Relaxed structures: amorphous SiO2/HfO2 with an oxide layer of 75% Ca and 25% Ta

Each slab has the added oxide between SiO2 below and HfO2 above. Learned potentials melted, quenched and relaxed it. DFT then relaxed only its middle, for up to 12 steps.

A slab (Ca6Hf24O107Si24Ta2), relaxed in r2SCAN:
163
Lattice="10.5 0 0 0 10.5 0 0 0 29" pbc="T T F"
O 8.34 2.939 5.277
O 9.342 5.638 5.516
O 2.795 9.296 5.707
O 0.24 7.899 5.84
O 4.373 0.968 5.865
O 0.444 3.66 5.875
Si 9.357 4.074 5.963
O 2.63 5.498 5.981
O 7.881 7.636 6.237
O 5.598 9.187 6.287
O 5.832 3.13 6.405
Si 9.432 7.019 6.384
Si 4.148 9.952 6.412
O 2.979 3.093 6.482
Si 1.805 4.212 6.607
O 5.072 6.774 6.574
Si 1.552 8.604 6.58
Si 4.413 2.364 6.713
Si 7.42 2.819 6.685
Si 6.339 7.835 6.851
Si 3.541 6.37 7.029
O 8.438 3.956 7.361
O 2.469 7.542 7.444
O 0.802 9.751 7.443
O 7.462 1.465 7.618
O 9.897 6.681 7.924
O 3.784 10.035 8.005
O 1.189 4.68 8.063
O 4.423 2.023 8.302
O 3.766 5.393 8.304
O 6.7 7.83 8.429
Si 0.62 0.262 8.683
O 9.77 1.144 8.669
O 1.883 1.278 8.683
Si 3.447 0.871 8.866
Si 0.252 5.694 8.925
Si 8.202 1.289 9.073
O 1.1 6.843 9.69
O 7.811 10.35 9.741
Si 4.178 5.483 9.903
Si 6.197 7.711 9.956
O 0.724 9.879 10.006
O 7.775 2.481 10.07
O 10.024 4.878 10.135
O 5.713 6.114 10.146
O 3.92 0.473 10.342
O 4.854 8.57 10.304
O 4.105 3.986 10.499
O 3.305 6.458 10.868
O 7.414 8.089 10.962
Si 1.756 6.816 11.147
Si 7.801 9.804 11.31
Si 4.724 9.895 11.255
O 5.631 2.115 11.514
Si 0.515 9.617 11.547
Si 7.259 2.197 11.615
Si 4.358 3.058 11.821
Si 10.241 4.776 11.814
O 9.431 9.319 11.848
O 1.354 8.238 11.89
O 6.201 10.007 11.86
O 8.119 0.859 12.054
O 1.105 5.705 12.098
O 3.079 2.15 12.216
Ca 6.987 5.394 12.153
O 10.462 3.341 12.423
O 1.168 0.272 12.496
O 9.101 5.715 12.517
O 3.74 9.99 12.589
O 7.627 3.322 12.66
Si 2.682 0.75 12.969
O 4.752 4.069 13.009
Ca 9.965 7.554 13.391
Ca 9.265 2.069 13.714
O 6.024 6 14.086
Si 4.762 5.042 14.343
O 3.284 5.736 14.339
O 2.848 0.949 14.539
O 6.61 0.376 14.643
O 8.516 8.538 14.767
Ca 4.543 9.769 14.947
O 0.929 7.518 14.991
Ca 2.655 2.987 15.617
Ca 7.464 6.739 15.62
O 9.308 0.806 15.725
O 4.798 4.179 15.704
Ta 2.224 6.542 15.747
Ta 7.779 10.016 15.716
O 1.197 4.747 15.912
O 3.505 7.978 15.976
O 6.214 8.544 16.087
O 1.117 2.557 17.334
O 6.806 0.108 17.381
O 6.255 6.148 17.432
O 9.097 6.301 17.439
O 9.152 2.967 17.523
O 3.674 6.031 17.486
O 1.193 6.574 17.539
Hf 4.953 7.865 17.535
O 8.989 9.516 17.526
O 1.042 9.762 17.512
Hf 10.289 1.006 17.633
O 3.783 2.676 17.625
O 6.345 2.798 17.628
Hf 0.006 4.506 17.591
O 4.123 9.931 17.632
Hf 5.114 4.444 17.836
Hf 10.406 8.091 18.012
Hf 5.223 1.151 18.129
Hf 7.721 6.281 19.039
O 6.581 8.145 18.955
Hf 2.496 9.809 19.037
Hf 2.384 2.688 19.101
Hf 7.804 2.883 19.071
O 1.334 4.499 19.095
Hf 7.685 9.835 19.108
Hf 2.498 6.286 19.154
O 1.299 0.989 19.283
O 9.114 1.034 19.35
O 6.597 4.583 19.332
O 3.853 7.949 19.398
O 3.863 4.533 19.544
O 9.127 4.614 19.501
O 1.328 8.101 19.464
O 3.799 1.049 19.615
O 6.54 1.073 19.624
O 9.096 8.001 19.571
O 2.719 2.796 21.206
O 7.971 2.796 21.196
O 2.721 6.295 21.207
O 7.972 6.295 21.196
O 2.719 9.798 21.206
O 7.97 9.797 21.196
O 5.245 2.791 21.401
O 10.498 2.793 21.396
O 5.246 6.291 21.399
O 10.499 6.293 21.394
O 5.245 9.791 21.401
O 10.497 9.791 21.397
Hf 4.132 1.042 21.693
Hf 9.384 1.042 21.681
Hf 4.132 4.541 21.692
Hf 9.384 4.542 21.68
Hf 4.134 8.041 21.691
Hf 9.385 8.041 21.68
Hf 1.467 2.791 22.789
Hf 6.721 2.791 22.783
Hf 1.467 6.291 22.788
Hf 6.721 6.29 22.782
Hf 1.467 9.791 22.789
Hf 6.721 9.79 22.783
O 0.321 1.042 23.209
O 2.762 1.045 23.165
O 5.575 1.041 23.214
O 8.014 1.044 23.153
O 0.32 4.543 23.21
O 2.761 4.542 23.164
O 5.574 4.541 23.214
O 8.014 4.543 23.151
O 0.32 8.04 23.211
O 2.762 8.044 23.163
O 5.574 8.04 23.214
O 8.013 8.043 23.15

A slab (Ca6Hf24O107Si24Ta2), relaxed in r2SCAN:
163
Lattice="10.5 0 0 0 10.5 0 0 0 29" pbc="T T F"
O 6.88 1.986 5.348
O 9.453 3.037 5.338
O 0.9 5.006 5.441
O 8.8 5.603 5.562
O 7.811 8.13 5.583
O 8.746 0.333 5.721
O 3.539 5.602 5.739
O 6.226 5.941 5.841
Si 8.409 1.913 5.924
O 4.389 0.881 6
O 4.967 3.49 6.047
Si 9.922 4.499 5.958
O 1.839 7.519 5.952
Si 2.026 5.938 6.205
Si 7.684 6.596 6.184
Si 5.539 1.998 6.271
O 10.185 8.838 6.27
Si 8.664 9.329 6.331
O 2.057 10.131 6.252
Si 4.941 5.082 6.357
Si 1.22 8.806 6.694
Si 3.386 0.126 7.042
O 8.416 2.32 7.495
O 10.035 4.465 7.587
O 3.985 9.291 7.728
O 5.978 1.661 7.816
O 1.813 5.718 7.806
O 7.998 6.759 7.799
O 8.048 9.364 7.851
O 4.933 5.23 7.961
O 3.024 1.074 8.285
O 1.264 8.725 8.316
O 1.68 3.224 8.384
Si 0.859 4.606 8.501
O 5.887 7.891 8.51
Si 7.259 2.281 8.61
Si 7.469 8.053 8.651
Si 4.512 8.521 9.029
O 6.755 3.741 9.113
Si 2.781 2.363 9.194
Si 5.264 4.322 9.238
O 4.16 3.159 9.409
O 3.717 7.364 9.838
O 7.948 1.596 9.895
Si 0.891 8.899 9.882
O 0.426 5.019 9.985
O 9.841 9.285 9.99
O 4.78 9.736 10.062
O 7.63 8.155 10.231
O 5.13 5.218 10.568
O 1.127 7.501 10.637
O 2.318 2.056 10.738
O 1.627 10.098 10.694
Si 3.978 6.257 11.002
Si 1.052 5.976 11.133
Si 8.721 8.952 11.102
O 10.31 1.493 11.294
O 2.599 5.454 11.315
Si 8.674 1.47 11.351
Si 1.333 0.973 11.539
Si 4.845 10.077 11.622
O 8.31 10.385 11.756
O 5.162 1.086 11.907
O 9.181 7.958 12.23
O 4.496 6.791 12.43
O 5.976 9.082 12.41
O 8.043 2.359 12.515
O 0.211 5.843 12.483
O 3.629 9.302 12.47
Ca 3.812 2.539 12.725
O 8.115 5.472 12.755
Si 9.284 6.544 13.027
O 1.875 1.033 13.074
Si 4.721 8.241 13.092
Ca 6.946 0.563 13.553
Hf 7.484 4.067 14.053
O 5.415 3.228 14.16
O 9.512 6.948 14.528
O 5.029 0.452 14.725
O 4.828 8.017 14.655
O 9.208 3.895 15.064
Hf 1.792 0.413 15.243
O 7.193 9.495 15.232
O 6.793 5.327 15.316
O 7.465 2.012 15.422
O 0.61 9.499 15.39
O 0.385 1.833 15.635
Ca 0.198 5.497 15.582
Ca 4.727 5.986 15.696
Hf 5.248 2.175 15.875
O 2.544 5.475 15.908
Ta 5.511 9.448 15.957
O 3.196 2.089 16.147
Ca 9.169 8.577 16.06
O 3.339 9.607 16.228
Ta 9.151 2.311 16.297
O 5.713 0.467 17.215
O 5.623 3.649 17.237
O 9.319 6.621 17.237
O 5.919 7.946 17.191
O 0.877 3.979 17.545
Ca 7.531 5.374 17.485
O 9.253 0.894 17.566
O 1.135 7.42 17.616
O 1.51 0.371 17.714
O 8.787 3.466 17.778
Hf 2.219 5.662 17.805
Hf 2.221 2.371 17.932
Hf 2.427 8.954 17.89
O 3.652 7.024 18.074
O 3.228 4.137 18.647
O 9.233 9.045 18.723
O 3.847 1.798 18.994
Hf 10.026 7.252 19.005
Hf 10.365 0.154 19.065
Hf 5.089 3.673 19.145
Hf 5.272 7.604 19.104
O 3.97 9.315 19.105
Hf 5.322 0.39 19.201
Hf 10.109 4.088 19.215
O 5.934 5.62 19.399
O 0.761 2.171 19.538
O 8.884 5.598 19.535
O 0.993 5.63 19.598
O 1.159 9.12 19.625
O 6.352 2.122 19.671
O 6.424 9.186 19.679
O 5.095 0.379 21.285
O 10.344 0.377 21.282
O 5.094 3.877 21.286
O 10.343 3.872 21.278
O 5.094 7.377 21.285
O 10.342 7.375 21.278
O 2.375 0.376 21.476
O 7.625 0.381 21.48
O 2.374 3.878 21.473
O 7.623 3.879 21.479
O 2.373 7.376 21.478
O 7.623 7.38 21.485
Hf 1.26 2.126 21.759
Hf 6.509 2.13 21.769
Hf 1.261 5.625 21.76
Hf 6.511 5.629 21.77
Hf 1.261 9.127 21.761
Hf 6.512 9.131 21.768
Hf 3.847 0.376 22.868
Hf 9.098 0.379 22.868
Hf 3.845 3.877 22.869
Hf 9.099 3.877 22.866
Hf 3.848 7.376 22.87
Hf 9.101 7.377 22.869
O 5.145 2.127 23.245
O 10.397 2.127 23.238
O 5.146 5.628 23.244
O 10.397 5.625 23.235
O 5.145 9.126 23.241
O 10.397 9.122 23.237
O 2.702 2.129 23.285
O 7.954 2.13 23.293
O 2.702 5.626 23.29
O 7.956 5.628 23.296
O 2.703 9.127 23.291
O 7.955 9.133 23.295

A slab (Ca6Hf24O107Si24Ta2), relaxed in r2SCAN:
163
Lattice="10.5 0 0 0 10.5 0 0 0 29" pbc="T T F"
O 8.882 0.385 5.095
O 0.942 1.291 5.189
O 3.593 0.827 5.322
O 0.524 9.231 5.318
O 6.196 0.616 5.407
O 0.556 6.672 5.549
Si 10.387 0.167 5.675
O 2.601 3.229 5.83
Si 7.65 1.052 5.941
Si 2.325 1.642 5.931
O 7.774 2.646 5.888
O 9.667 4.363 6.046
O 2.803 8.039 6.054
O 5.389 7.23 6.237
Si 1.197 8.036 6.17
Si 4.857 0.524 6.306
O 7.023 5.058 6.311
O 4.294 5.002 6.642
Si 0.125 5.529 6.616
Si 8.195 3.984 6.667
Si 5.708 5.776 6.899
Si 4.173 8.086 6.915
Si 2.924 4.26 7.045
O 4.696 9.592 7.007
O 10.269 0.291 7.285
O 1.544 5.079 7.276
O 7.701 0.554 7.493
O 2.305 1.253 7.534
O 4.858 1.587 7.564
O 9.619 6.216 7.71
O 0.794 8.129 7.768
O 8.791 8.791 8.19
Si 8.999 10.402 8.195
O 8.339 3.732 8.264
Si 3.509 1.893 8.441
O 3.883 7.493 8.408
Si 9.894 7.629 8.446
O 3.242 3.494 8.45
O 5.988 5.991 8.486
Si 4.991 6.829 9.459
O 9.085 0.527 9.655
O 3.625 1.276 9.9
Si 8.428 3.892 9.876
O 8.46 5.507 9.983
O 10.061 7.531 10.068
O 4.118 5.872 10.4
O 5.842 7.819 10.425
O 9.721 3.198 10.527
O 6.988 3.473 10.55
Ca 1.428 4.234 10.521
Si 9.257 6.394 11.052
O 7.695 9.484 11.09
Si 8.566 0.332 11.2
Si 3.529 1.631 11.516
Ca 0.986 9.136 11.471
Si 6.922 8.189 11.595
O 2.12 2.368 11.68
O 10.373 5.513 11.735
O 2.469 7.531 11.779
O 7.526 1.391 11.892
O 4.962 2.345 11.891
Si 6.553 2.7 11.901
Si 3.443 6.257 11.852
O 8.031 7.056 11.888
O 9.922 0.308 12.03
O 2.586 4.976 12.24
O 3.464 0.189 12.307
Ca 10.486 2.368 12.59
O 4.615 6.509 12.969
O 10.264 8.12 13.055
O 6.263 8.512 13.057
O 6.919 3.568 13.26
Ca 1.095 6.204 13.366
O 1.517 9.841 13.786
Si 3.114 10.197 13.832
Si 5.076 7.73 13.914
O 3.859 8.787 14.149
Si 0.31 8.873 14.351
O 9.161 2.41 14.489
O 9.037 5.356 14.532
O 3.316 0.838 14.917
Ta 7.844 3.938 14.902
O 9.664 9.862 15.001
O 1.318 4.694 15.115
O 5.736 7.279 15.289
O 0.892 7.664 15.3
Ca 7.769 8.242 15.334
Ta 8.707 0.927 15.752
O 7.274 2.323 16.017
O 6.578 4.745 16.07
Hf 10.271 5.789 16.155
O 7.411 10.27 16.423
O 4.227 2.902 16.468
Hf 2.646 4.292 16.506
O 3.825 5.899 16.552
O 9.216 7.33 16.817
Ca 2.691 7.931 16.826
O 4.271 9.58 16.765
Hf 3.402 0.921 16.936
O 9.105 4.363 16.981
O 9.606 1.377 17.254
O 1.865 2.531 17.311
O 1.803 10.084 17.305
O 1.361 5.662 17.446
Hf 5.596 6.209 17.357
Hf 5.945 2.882 17.482
O 6.869 7.916 17.499
O 5.305 1.048 18.005
Hf 5.636 9.429 18.127
O 5.501 4.526 18.447
O 4.618 7.689 18.684
Hf 8.573 7.813 18.689
O 9.902 9.378 18.823
Hf 8.943 0.694 19.034
Hf 8.789 4.497 18.967
O 7.674 2.6 19.116
O 1.838 7.827 19.102
O 2.946 0.892 19.202
O 9.86 6.307 19.169
Hf 1.396 9.804 19.174
Hf 1.618 2.601 19.266
O 2.801 4.354 19.252
O 7.39 6.075 19.275
O 7.43 9.736 19.304
Hf 1.301 5.898 19.429
O 0.17 3.983 19.492
O 0.304 1.074 19.689
O 5.04 9.654 20.319
O 5.036 2.594 20.485
O 4.975 6.097 20.693
Hf 4.066 7.843 20.938
O 8.43 7.907 20.94
Hf 4.033 0.879 21.039
O 8.41 0.887 21.001
Hf 4.066 4.344 21.005
O 8.387 4.337 21.002
O 2.57 9.604 21.042
O 2.6 2.575 21.113
O 2.543 6.168 21.072
Hf 6.957 2.614 21.334
Hf 6.956 6.117 21.333
Hf 6.956 9.615 21.337
O 6.066 0.865 21.959
O 0.041 2.605 21.99
O 6.068 4.365 21.952
O 0.041 6.11 21.993
O 6.066 7.865 21.96
O 0.04 9.609 22.002
Hf 9.478 0.863 22.706
Hf 9.48 4.363 22.694
Hf 9.478 7.863 22.702
O 3.119 0.861 22.88
Hf 1.792 2.61 22.927
O 3.121 4.365 22.878
Hf 1.793 6.111 22.928
O 3.123 7.863 22.89
Hf 1.793 9.609 22.932
O 8.262 6.107 23.049
O 8.264 2.613 23.053
O 8.262 9.609 23.059
O 0.753 0.863 23.775
O 0.753 4.358 23.766
O 0.752 7.857 23.774

A slab (Ca6Hf24O107Si24Ta2), relaxed in r2SCAN:
163
Lattice="10.5 0 0 0 10.5 0 0 0 29" pbc="T T F"
O 8.595 2.858 5.259
O 0.786 3.398 5.436
O 10.207 0.818 5.524
O 5.875 2.416 5.581
O 2.65 5.409 5.598
O 3.262 2.797 5.734
O 3.583 8.041 5.808
O 1.741 9.798 5.8
Si 10.053 2.413 5.862
O 4.184 0.282 6.02
Si 2.167 3.931 6.139
Si 7.246 3.088 6.161
O 9.866 8.601 6.218
Si 4.482 1.883 6.265
Si 0.245 10.005 6.334
O 7.181 4.684 6.443
O 5.073 6.066 6.372
Si 3.532 6.531 6.412
O 7.477 7.368 6.409
Si 3.209 9.513 6.395
Si 6.567 6.095 6.946
Si 8.673 8.107 7.242
O 10.048 2.59 7.472
O 7.49 2.323 7.57
O 2.063 4.099 7.773
O 4.572 2.184 7.854
O 2.935 6.519 7.932
O 0.291 10.341 7.924
O 3.147 9.309 7.998
O 8.343 9.506 8.037
Si 8.811 2.454 8.492
O 8.938 7.068 8.511
O 6.499 6.269 8.567
Si 2.335 5.307 8.844
Si 9.527 10.202 8.934
O 0.762 5.88 9.04
O 9.022 1.146 9.446
Si 4.507 2.05 9.46
O 8.783 3.667 9.535
Si 7.696 6.777 9.554
Si 3.47 9.679 9.565
O 3.501 0.783 9.774
O 5.969 1.902 9.994
O 3.726 3.356 10.141
O 10.011 9.368 10.233
O 7.227 8.1 10.311
O 2.223 9.031 10.347
O 4.825 9.09 10.28
O 2.465 5.335 10.492
Si 0.858 5.896 10.641
O 8.097 5.756 10.756
Si 8.888 4.366 10.983
Si 0.824 8.892 11.118
O 10.479 4.693 11.282
Si 6.118 8.806 11.266
O 0.629 7.28 11.373
Si 3.693 4.213 11.575
O 4.606 5.593 11.575
Ca 6.649 1.727 11.912
O 6.865 10.028 11.994
O 8.492 3.36 12.2
O 4.752 3.196 12.457
O 5.728 7.745 12.46
O 0.77 9.732 12.454
O 2.505 4.218 12.72
Ca 0.775 2.877 12.792
Si 4.685 6.58 12.87
Ca 8.993 9.804 13.017
O 3.363 7.186 13.552
O 9.297 1.761 13.841
O 6.806 3.172 13.791
Si 8.57 3.262 13.846
Si 5.304 3.75 13.894
O 9.771 4.459 13.921
O 9.687 7.89 13.858
Ca 2.652 9.765 13.928
O 5.158 5.381 14.03
O 1.525 1.297 14.132
O 4.551 0.339 14.839
Ca 2.711 5.381 14.783
O 4.485 3.095 15.155
O 9.18 9.966 15.329
Hf 0.102 1.089 15.39
O 8.425 3.5 15.551
Ta 9.927 8.155 15.618
O 8.699 6.439 15.735
O 0.785 6.463 15.667
O 1.145 9.647 15.656
O 0.713 3.217 15.819
Si 4.474 1.551 15.863
Ta 9.814 4.901 15.864
O 3.224 1.458 16.988
O 5.736 1.583 17.01
O 3.028 4.838 17.135
O 8.586 8.255 17.24
Ca 7.284 10.08 17.23
O 8.547 1.484 17.294
O 5.934 8.108 17.343
O 0.722 1.173 17.441
O 6.038 4.85 17.375
O 3.101 8.214 17.373
O 8.546 4.788 17.49
Hf 1.879 3.109 17.604
Hf 7.385 3.091 17.607
O 0.511 4.895 17.554
O 0.573 8.209 17.572
Hf 1.868 9.869 17.643
Hf 7.263 6.604 17.66
Hf 1.934 6.552 17.786
Hf 4.626 4.803 18.836
Hf 4.658 8.331 18.847
Hf 4.647 1.324 18.914
O 3.439 10.17 18.91
Hf 9.759 1.284 18.954
O 3.486 3.071 19.008
Hf 9.694 8.402 19.044
Hf 9.77 4.841 19.121
O 3.503 6.488 19.115
O 8.679 3.064 19.247
O 8.648 6.602 19.207
O 8.689 10.102 19.152
O 6.04 2.983 19.299
O 0.757 3.057 19.331
O 5.895 10.127 19.313
O 6.016 6.542 19.37
O 0.738 9.998 19.392
O 0.761 6.494 19.469
O 4.856 1.3 21.065
O 10.106 1.306 21.059
O 4.852 4.803 21.063
O 10.101 4.805 21.06
O 4.855 8.303 21.066
O 10.104 8.297 21.063
O 2.132 1.298 21.261
O 7.384 1.3 21.252
O 2.13 4.8 21.265
O 7.379 4.8 21.253
O 2.132 8.294 21.264
O 7.381 8.3 21.254
Hf 1.017 3.049 21.547
Hf 6.266 3.049 21.544
Hf 6.265 6.55 21.543
Hf 1.019 10.047 21.546
Hf 6.265 10.05 21.547
Hf 1.015 6.547 21.553
Hf 8.853 1.3 22.642
Hf 8.85 4.799 22.644
Hf 8.85 8.299 22.645
Hf 3.603 1.297 22.65
Hf 3.604 4.798 22.651
Hf 3.603 8.296 22.653
O 4.896 3.049 23.017
O 10.144 3.052 23.015
O 4.899 6.55 23.019
O 10.145 6.549 23.024
O 4.896 10.052 23.022
O 10.145 10.053 23.013
O 2.454 3.048 23.077
O 7.703 3.05 23.07
O 2.456 6.547 23.083
O 7.703 6.55 23.068
O 2.454 10.046 23.076
O 7.704 10.05 23.071

A slab (Ca6Hf24O107Si24Ta2), relaxed in r2SCAN:
163
Lattice="10.5 0 0 0 10.5 0 0 0 29" pbc="T T F"
O 2.804 2.815 5.371
O 8.186 3.61 5.352
O 5.684 2.677 5.519
O 4.209 0.537 5.582
O 9.304 6.249 5.609
O 7.726 0.898 5.736
O 0.268 4.088 5.692
O 0.856 7.983 5.794
Si 4.201 2.12 5.944
Si 7.235 2.443 6.027
Si 9.264 4.665 6.026
O 8.827 8.846 6.035
O 6.186 9.282 6.015
O 3.549 8.567 6.102
Si 1.425 3.113 6.263
Si 9.853 7.605 6.345
Si 4.667 9.713 6.403
Si 7.643 9.903 6.428
O 0.707 1.694 6.657
Si 2.077 8.446 6.777
O 1.689 9.894 7.382
O 4.124 2.274 7.55
O 7.365 2.613 7.649
O 1.978 3.761 7.648
O 8.797 4.752 7.58
Si 0.971 0.713 7.939
O 2.145 7.383 8.01
O 10.065 7.369 7.971
O 4.688 10.034 7.991
O 7.71 10.076 8.039
Si 2.926 2.761 8.517
Si 7.881 3.848 8.567
O 10.11 0.345 8.702
O 1.993 1.491 8.947
Si 0.854 7.152 8.975
Si 8.717 10.346 9.228
O 6.54 4.413 9.323
Si 4.727 9.726 9.582
O 8.897 3.538 9.816
O 1.027 5.767 9.78
O 3.353 3.454 9.879
O 5.341 8.252 9.868
O 8.785 8.926 9.962
O 0.809 8.331 10.083
O 5.679 0.339 10.275
O 8.183 0.948 10.294
O 3.351 9.892 10.437
Si 6.057 4.487 10.88
O 5.26 5.875 11.109
Si 6.922 0.587 11.242
Si 5.708 7.423 11.23
O 7.354 7.227 11.304
Si 9.014 3.83 11.426
Si 1.051 5.49 11.394
Si 8.349 8.462 11.428
O 2.444 1.717 11.454
Si 3.264 3.18 11.569
O 4.991 3.459 11.565
Si 2.721 0.162 11.725
O 9.99 5.136 11.734
Si 0.762 8.342 11.694
O 7.427 4.3 11.828
O 2.13 4.398 11.886
O 7.471 9.702 12.036
O 1.402 6.916 12.162
O 1.421 9.748 12.16
O 9.646 2.7 12.344
O 9.724 8.368 12.278
O 6.67 1.443 12.522
O 5.083 8.073 12.536
O 3.644 0.239 13.08
Ca 9.051 0.878 13.343
O 3.517 2.885 13.352
Ca 5.641 10.011 13.724
Ca 5.825 3.13 13.765
Si 3.437 1.476 14.249
O 7.488 7.249 14.208
Ca 4.991 6.808 14.406
O 7.886 2.819 14.58
Ca 0.742 3.041 14.656
Ca 8.255 5.106 14.766
O 7.631 10.345 14.831
O 2.068 1.334 14.967
O 4.827 1.374 15.13
O 5.742 4.917 15.346
Ta 7.676 8.492 15.524
O 5.479 8.617 15.47
O 9.945 1.427 15.636
O 10.232 4.763 15.576
O 9.507 8.44 15.826
Hf 7.912 1.585 16.043
O 7.034 7.419 17.013
O 6.44 2.779 17.081
Hf 5.166 4.67 17.243
O 1.304 6.567 17.223
O 4.239 6.571 17.247
O 1.044 2.963 17.294
O 3.856 3.103 17.269
O 6.372 10.269 17.274
O 8.827 0.109 17.363
O 8.987 2.932 17.392
O 0.878 10.073 17.429
O 3.8 10.076 17.375
Hf 10.485 4.828 17.53
O 9.273 6.468 17.531
Hf 4.997 1.304 17.558
Ta 10.469 1.295 17.641
Hf 0.031 8.13 17.582
Hf 5.199 8.482 17.552
O 6.703 4.979 18.526
Hf 2.701 6.543 18.785
Hf 2.533 3.108 18.851
Hf 7.729 3.165 18.913
Hf 7.832 6.721 18.861
Hf 2.457 10.023 18.882
Hf 7.678 10.193 18.948
O 1.474 4.836 19.023
O 1.412 1.329 19.073
O 1.466 8.247 19.093
O 6.6 1.421 19.155
O 3.996 4.816 19.237
O 6.579 8.42 19.158
O 9.19 8.433 19.194
O 3.923 1.373 19.279
O 9.296 1.391 19.344
O 9.152 4.747 19.326
O 3.94 8.318 19.262
O 2.822 3.096 20.962
O 8.073 3.104 20.965
O 2.828 6.602 20.961
O 8.076 6.601 20.966
O 2.826 10.108 20.965
O 8.077 10.101 20.966
O 0.101 3.102 21.161
O 5.351 3.1 21.159
O 0.104 6.6 21.155
O 5.354 6.602 21.162
O 0.103 10.101 21.163
O 5.356 10.102 21.156
Hf 4.237 1.35 21.449
Hf 9.489 1.351 21.449
Hf 4.24 4.851 21.445
Hf 9.487 4.851 21.45
Hf 4.241 8.353 21.447
Hf 9.489 8.35 21.45
Hf 1.575 3.1 22.548
Hf 6.822 3.1 22.549
Hf 1.575 6.599 22.544
Hf 6.824 10.101 22.549
Hf 6.826 6.6 22.552
Hf 1.575 10.101 22.551
O 2.868 1.352 22.925
O 8.116 1.353 22.92
O 2.869 4.85 22.915
O 8.119 4.853 22.924
O 2.869 8.353 22.917
O 8.12 8.351 22.922
O 0.426 1.352 22.977
O 5.675 1.35 22.975
O 0.428 4.853 22.974
O 5.677 4.851 22.974
O 0.428 8.348 22.975
O 5.678 8.354 22.977

A slab (Ca6Hf24O107Si24Ta2), relaxed in r2SCAN:
163
Lattice="10.5 0 0 0 10.5 0 0 0 29" pbc="T T F"
O 7.322 1.73 5.365
O 6.641 9.567 5.445
O 9.236 10.458 5.474
O 7.495 7.1 5.631
O 0.609 8.67 5.59
O 7.77 4.581 5.683
O 1.306 0.767 5.833
Si 7.697 0.242 5.917
O 10.034 6.24 5.896
O 4.83 7.526 6.033
O 2.22 6.694 6.09
Si 0.179 10.134 6.128
Si 6.352 8.117 6.177
O 3.028 2.708 6.304
Si 7.357 3.101 6.271
Si 8.454 5.959 6.273
O 4.219 4.967 6.393
Si 0.727 7.261 6.391
Si 3.73 6.478 6.657
O 5.844 3.1 6.889
Si 1.938 1.7 7.006
Si 4.263 3.494 7.06
O 8.655 2.882 7.2
O 7.672 0.173 7.551
O 0.671 2.4 7.806
O 6.643 8.289 7.76
O 0.143 10.117 7.758
O 8.443 6.073 7.906
O 0.541 7.594 7.991
O 2.887 0.908 8.092
O 3.634 6.554 8.255
Si 9.725 2.888 8.388
Si 7.491 9.409 8.56
O 3.903 3.24 8.652
Si 0.024 8.908 8.839
O 10.012 4.357 9.022
O 8.901 8.824 9.198
Si 2.397 0.139 9.535
O 8.981 1.979 9.53
Ca 7.219 6.32 9.55
O 6.532 9.908 9.732
Si 4.07 6.533 9.808
O 1.248 9.392 9.77
O 3.794 9.8 9.798
O 6.52 3.16 9.887
Si 4.863 3.494 10.017
O 4.962 5.178 10.061
O 5.248 7.663 10.113
Si 5.183 9.299 10.365
O 1.975 1.178 10.632
Si 7.896 2.553 10.609
Si 9.872 4.797 10.561
O 2.871 6.777 10.835
O 9.1 6.215 10.993
O 0.824 4.774 11.235
O 8.795 3.791 11.285
O 4.326 2.828 11.361
O 7.65 1.677 11.892
O 5.395 9.722 11.892
Si 2.596 7.183 12.405
Ca 2.43 1.823 12.544
O 1.431 8.268 12.575
Si 8.96 6.499 12.68
Ca 5.741 1.785 12.903
Si 0.96 4.807 12.879
O 9.24 8.042 12.875
O 3.945 7.83 12.984
O 2.232 5.781 13.185
O 7.537 5.996 13.236
Si 4.849 9.135 13.312
O 0.948 3.31 13.416
O 10.07 5.517 13.366
Ca 9.032 2.696 13.612
O 4.054 0.008 13.784
Ta 0.139 9.093 13.801
O 9.28 0.027 13.881
O 6.612 3.707 14.201
O 6.068 8.687 14.199
O 1.491 0.085 14.387
O 6.744 0.798 14.561
Si 6.981 5.242 14.629
Si 8.146 0.218 15.043
O 5.837 6.148 15.335
O 0.238 8.214 15.277
Ta 3.003 0.017 15.511
O 8.221 5.08 15.703
O 8.754 1.61 15.752
O 3.769 1.718 15.838
O 3.741 8.799 15.838
O 8 9.415 16.013
Ca 6.387 2.42 16.113
Hf 6.145 8.178 16.11
Ca 3.854 5.465 16.995
O 7.546 7.311 17.365
O 5.543 9.792 17.405
O 2.78 0.036 17.522
O 4.985 3.521 17.519
O 1.137 1.974 17.616
Hf 8.872 5.485 17.555
O 5.05 7.214 17.628
O 10.323 10.366 17.586
Hf 9.406 1.816 17.668
O 10.008 3.844 17.681
O 10.025 7.138 17.755
Hf 3.327 2.238 17.923
O 2.447 6.997 17.917
O 7.606 2.935 17.992
Hf 8.892 8.952 17.99
Hf 3.615 8.665 18.064
O 2.551 4.067 18.182
O 7.983 0.41 18.343
Hf 1.16 0.235 19.138
O 7.551 5.347 19.066
Hf 0.937 3.511 19.175
Hf 6.181 3.673 19.153
Hf 6.334 7.01 19.201
Hf 0.942 7.244 19.203
Hf 6.282 10.407 19.187
O 5.201 1.753 19.45
O 7.475 8.715 19.471
O 2.18 8.977 19.453
O 2.42 1.805 19.675
O 10.166 1.813 19.676
O 0.098 5.379 19.664
O 5.056 5.367 19.664
O 4.908 8.787 19.689
O 10.184 8.873 19.668
O 0.922 0.078 21.326
O 6.171 0.078 21.316
O 0.92 3.576 21.323
O 6.169 3.581 21.316
O 0.922 7.081 21.322
O 6.17 7.077 21.314
O 3.643 0.081 21.509
O 8.896 0.079 21.516
O 3.639 3.578 21.508
O 8.894 3.58 21.516
O 3.644 7.079 21.516
O 8.892 7.082 21.511
Hf 4.759 1.83 21.795
Hf 10.011 1.83 21.808
Hf 4.757 5.328 21.798
Hf 10.007 5.332 21.801
Hf 4.76 8.831 21.796
Hf 10.012 8.829 21.807
Hf 2.178 0.078 22.907
Hf 7.423 0.077 22.902
Hf 2.173 3.577 22.906
Hf 7.42 3.578 22.902
Hf 2.173 7.079 22.907
Hf 7.42 7.078 22.901
O 0.879 1.83 23.284
O 3.323 1.829 23.325
O 6.127 1.831 23.269
O 8.568 1.829 23.329
O 0.876 5.333 23.274
O 3.318 5.325 23.326
O 6.123 5.329 23.273
O 8.566 5.331 23.325
O 0.881 8.828 23.282
O 3.324 8.832 23.325
O 6.128 8.83 23.27
O 8.569 8.827 23.329
